Relaxed surfaces of Hf13Lu3AsTe31 (P3m1)

Miller indices refer to the conventional cell with roughly a = 16.1 Å, c = 6.9 Å. A slab's termination, or an adsorbate's site, needn't be the most stable one. Unless it was free, the lattice is the bulk crystal's, which may come from another functional.

A (0001) slab (2 As, 26 Hf, 6 Lu and 62 Te atoms), relaxed in r2SCAN with the first 32 atoms held:
96
Lattice="16.061 0 0 -8.0305 13.9092 0 0 0 25.7401" pbc="T T F"
As 0 0 10.9
Te -1.937 3.507 11.191
Te 1.937 3.507 11.191
Te 6.075 3.508 11.185
Te 9.986 3.508 11.185
Te 8.03 6.894 11.185
Te -4.004 6.961 11.164
Te 0 6.964 11.171
Te 4.004 6.961 11.164
Te -2 10.427 11.171
Te 2 10.427 11.171
Te -5.962 10.478 11.191
Te 5.962 10.478 11.191
Te -4.025 13.834 11.191
Te 4.025 13.834 11.191
Te 0 13.897 11.164
Te 1.963 1.133 14.549
Te 14.098 1.133 14.549
Te 8.03 11.643 14.549
Te 6.089 1.103 14.59
Te 9.972 1.103 14.59
Te 0 4.614 14.638
Te 8.03 4.636 14.622
Te 4 4.722 14.59
Te 12.061 4.722 14.59
Te -1.993 8.122 14.64
Te 1.993 8.122 14.64
Te 5.941 8.084 14.59
Te 10.12 8.084 14.59
Te -4.034 11.602 14.638
Te 0 11.574 14.64
Te 4.034 11.602 14.638
Te 1.968 1.136 7.609
Te 6.097 1.096 7.646
Te 9.964 1.096 7.646
Te 14.093 1.136 7.609
Te 3.997 4.732 7.646
Te 12.064 4.732 7.646
Te 5.931 8.081 7.646
Te 10.13 8.081 7.646
Te 8.03 11.636 7.609
Te 0 4.617 7.695
Te 8.03 4.636 7.681
Te -1.989 8.124 7.7
Te 1.989 8.124 7.7
Te -4.032 11.601 7.695
Te 0 11.57 7.7
Te 4.032 11.601 7.695
Hf 0 2.196 9.449
Lu 4.009 2.314 9.405
Hf 8.03 2.314 9.43
Lu 12.052 2.314 9.405
Hf -2.001 5.766 9.429
Hf 2.001 5.766 9.429
Hf 6.019 5.797 9.43
Hf 10.041 5.797 9.43
Hf -4.037 9.293 9.429
Hf 0 9.273 9.438
Hf 4.037 9.293 9.429
Lu 8.03 9.28 9.405
Hf -6.129 12.811 9.449
Hf -2.036 12.759 9.429
Hf 2.036 12.759 9.429
Hf 6.129 12.811 9.449
Hf 0 2.209 16.39
Lu 4.005 2.313 16.361
Hf 8.03 2.315 16.368
Lu 12.055 2.313 16.361
Hf -2.003 5.767 16.368
Hf 2.003 5.767 16.368
Hf 6.02 5.797 16.368
Hf 10.041 5.797 16.368
Hf -4.037 9.291 16.368
Hf 0 9.273 16.367
Hf 4.037 9.291 16.368
Lu 8.03 9.284 16.361
Hf -6.117 12.805 16.39
Hf -2.035 12.76 16.368
Hf 2.035 12.76 16.368
Hf 6.117 12.805 16.39
As 0 0 17.804
Te -1.935 3.516 18.136
Te 1.935 3.516 18.136
Te 6.08 3.51 18.13
Te 9.981 3.51 18.13
Te 8.03 6.889 18.13
Te -4.005 6.961 18.108
Te 0 6.968 18.109
Te 4.005 6.961 18.108
Te -1.996 10.425 18.109
Te 1.996 10.425 18.109
Te -5.953 10.476 18.136
Te 5.953 10.476 18.136
Te -4.018 13.827 18.136
Te 4.018 13.827 18.136
Te 0 13.897 18.108
